Relaxed surfaces of SnTi2O6 (P42/mnm)

Miller indices refer to the conventional cell with roughly a = 4.7 Å, c = 9.1 Å. A slab's termination, or an adsorbate's site, needn't be the most stable one. Unless it was free, the lattice is the bulk crystal's, which may come from another functional.

A (110) slab (48 O, 8 Sn and 16 Ti atoms), relaxed in r2SCAN:
72
Lattice="6.5808 0 0 0 9.1142 0 0 0 27.2049" pbc="T T F"
O 0 0 7.21
O 0 2.956 7.293
O 0 6.158 7.293
Ti 0 1.471 8.282
Ti 0 7.643 8.282
O 2.04 1.583 8.477
O 4.541 1.583 8.477
Sn 0 4.557 8.474
O 2.089 4.557 8.538
O 4.492 4.557 8.538
O 2.04 7.532 8.477
O 4.541 7.532 8.477
Sn 3.29 0 8.809
Ti 3.29 3.054 8.864
Ti 3.29 6.06 8.864
O 0 0 9.725
O 0 3.031 9.922
O 0 6.083 9.922
O 3.29 3.015 10.647
O 3.29 6.099 10.647
O 3.29 0 10.796
Sn 0 0 11.72
Ti 0 3.047 11.735
Ti 0 6.068 11.735
O 1.326 1.577 11.912
O 5.255 1.577 11.912
O 1.246 4.557 11.941
O 5.335 4.557 11.941
O 1.326 7.537 11.912
O 5.255 7.537 11.912
Ti 3.29 1.484 12.135
Sn 3.29 4.557 12.08
Ti 3.29 7.63 12.135
O 3.29 0 13.311
O 3.29 2.948 13.288
O 3.29 6.166 13.288
O 0 0 13.894
O 0 2.948 13.917
O 0 6.166 13.917
Ti 0 1.484 15.07
Sn 0 4.557 15.125
Ti 0 7.63 15.07
O 1.964 1.577 15.293
O 4.617 1.577 15.293
O 2.044 4.557 15.264
O 4.536 4.557 15.264
O 1.964 7.537 15.293
O 4.617 7.537 15.293
Sn 3.29 0 15.485
Ti 3.29 3.047 15.469
Ti 3.29 6.068 15.469
O 0 0 16.409
O 0 3.015 16.558
O 0 6.099 16.558
O 3.29 3.031 17.282
O 3.29 6.083 17.282
O 3.29 0 17.48
Ti 0 3.054 18.341
Ti 0 6.06 18.341
Sn 0 0 18.395
O 1.251 1.583 18.727
O 5.33 1.583 18.727
O 1.201 4.557 18.667
Sn 3.29 4.557 18.731
O 5.38 4.557 18.667
O 1.251 7.532 18.727
O 5.33 7.532 18.727
Ti 3.29 1.471 18.923
Ti 3.29 7.643 18.923
O 3.29 2.956 19.911
O 3.29 6.158 19.911
O 3.29 0 19.995

A (100) slab (36 O, 6 Sn and 12 Ti atoms), relaxed in r2SCAN:
54
Lattice="4.6534 0 0 0 9.1142 0 0 0 28.1956" pbc="T T F"
O 1.745 2.947 7.277
O 1.745 6.168 7.277
O 1.497 0 7.366
Ti 2.116 1.466 8.274
Sn 2.307 4.557 8.315
Ti 2.116 7.648 8.274
O 3.304 0 9.007
O 3.401 3.011 9.144
O 3.401 6.103 9.144
O 0.949 1.566 9.687
O 0.949 7.548 9.687
O 0.922 4.557 9.785
Sn 4.562 0 10.582
Ti 4.571 3.066 10.601
Ti 4.571 6.048 10.601
O 3.68 1.592 11.503
O 3.734 4.557 11.479
O 3.68 7.522 11.503
O 1.395 0 12.038
O 1.371 2.973 12.025
O 1.371 6.142 12.025
Ti 2.244 1.511 12.927
Ti 2.244 7.603 12.927
Sn 2.273 4.557 12.957
O 3.174 0 13.773
O 3.24 2.982 13.861
O 3.24 6.132 13.861
O 0.914 1.575 14.335
O 0.914 7.539 14.335
O 0.847 4.557 14.422
Sn 4.599 0 15.239
Ti 4.571 3.046 15.268
Ti 4.571 6.068 15.268
O 3.697 1.585 16.171
O 3.721 4.557 16.157
O 3.697 7.53 16.171
O 1.408 0 16.717
O 1.353 2.965 16.693
O 1.353 6.149 16.693
Ti 2.244 1.491 17.595
Sn 2.236 4.557 17.614
Ti 2.244 7.623 17.595
O 3.249 0 18.411
O 3.276 2.991 18.509
O 3.276 6.124 18.509
O 1.074 1.546 19.052
O 1.074 7.569 19.052
O 0.977 4.557 19.189
Sn 4.634 0 19.881
Ti 4.442 3.091 19.922
Ti 4.442 6.023 19.922
O 3.824 4.557 20.83
O 4.072 1.611 20.919
O 4.072 7.504 20.919
